Relaxed structures: GaAs/Al0.25Ga0.75As0.8125Sb0.1875 on GaAs(001)

Each layer is strained to the substrate's lattice, and an alloy is one quasirandom cell.

A superlattice of the two layers (Al7As43Ga41Sb5), relaxed in r2SCAN:
96
Lattice="7.9917 0 0 0 7.9917 0 0 0 34.4268" pbc="T T T"
Ga 3.996 4.001 0.652
Ga 7.981 4.083 0.734
Ga 3.967 7.984 0.684
Ga 0.019 7.908 0.765
As 2.013 4.016 2.106
As 5.969 4.018 2.112
As 5.97 7.971 2.109
As 2.014 7.972 2.152
Ga 1.997 2.008 3.518
Ga 5.99 1.997 3.504
Ga 5.963 5.995 3.547
Ga 2.018 5.984 3.557
As 3.997 2.001 4.932
As 7.986 2.001 4.926
As 7.984 5.991 4.934
As 3.994 5.991 4.98
Ga 7.989 0.001 6.344
Ga 7.987 3.995 6.348
Ga 3.994 0.01 6.361
Ga 3.996 3.986 6.365
As 1.992 0.004 7.765
As 5.996 0.004 7.765
As 1.992 3.993 7.765
As 5.996 3.993 7.766
Ga 1.994 1.999 9.179
Ga 5.995 2.001 9.176
Ga 1.996 5.994 9.175
Ga 5.994 5.992 9.173
As 3.997 2.002 10.585
As 7.988 2.002 10.586
As 3.998 5.992 10.586
As 7.989 5.992 10.587
Ga 4.005 0.002 11.991
Ga 7.982 0.004 11.988
Ga 0.002 3.994 12.002
Ga 3.994 3.996 12.004
As 1.995 0.007 13.375
As 5.996 0.007 13.417
As 1.996 3.994 13.42
As 5.996 3.992 13.415
Ga 2.001 1.975 14.812
Ga 5.994 2.003 14.843
Ga 1.987 6.022 14.795
Ga 6.002 5.992 14.819
As 0.018 1.979 16.248
As 3.983 1.986 16.247
As 0.011 6.015 16.24
As 3.982 6.016 16.193
Al 0.108 4 17.615
Ga 3.919 4.031 17.595
Ga 4.009 7.966 17.665
Al 7.985 7.99 17.695
As 2.022 4.026 19.117
Sb 5.985 4.011 19.125
As 2.017 7.977 19.072
As 5.98 7.967 19.13
Al 2.098 1.98 20.462
Ga 5.888 1.907 20.601
Ga 2.01 6.032 20.561
Ga 5.99 6.072 20.677
Sb 0.034 1.964 22.034
As 3.945 1.957 22.048
As 0.04 6.046 22.043
As 3.964 6.029 22.049
Ga 3.915 3.996 23.417
Ga 0.099 4.091 23.483
Ga 3.977 7.985 23.529
Al 0.008 7.903 23.615
As 2.022 4.011 24.966
Sb 5.986 4.008 24.967
As 2.013 7.979 24.977
As 5.973 7.972 24.989
Ga 2.005 1.982 26.381
Ga 2.018 6.01 26.396
Ga 5.994 1.912 26.481
Ga 5.977 6.071 26.505
As 0.039 1.958 27.856
As 3.965 1.964 27.861
As 0.037 6.027 27.855
As 3.962 6.025 27.858
Al 0.104 3.994 29.211
Ga 3.924 4.011 29.212
Al 0.024 7.987 29.332
Ga 3.968 7.971 29.321
As 2.015 4.014 30.723
Sb 5.992 4.002 30.736
As 5.979 7.964 30.731
As 2.006 7.976 30.767
Al 2.094 2.007 32.119
Ga 5.89 1.893 32.208
Ga 2.001 5.99 32.21
Ga 5.989 6.073 32.283
Sb 0.012 1.984 33.669
As 3.964 1.98 33.675
As 0.014 6.011 33.675
As 3.977 6.009 33.668
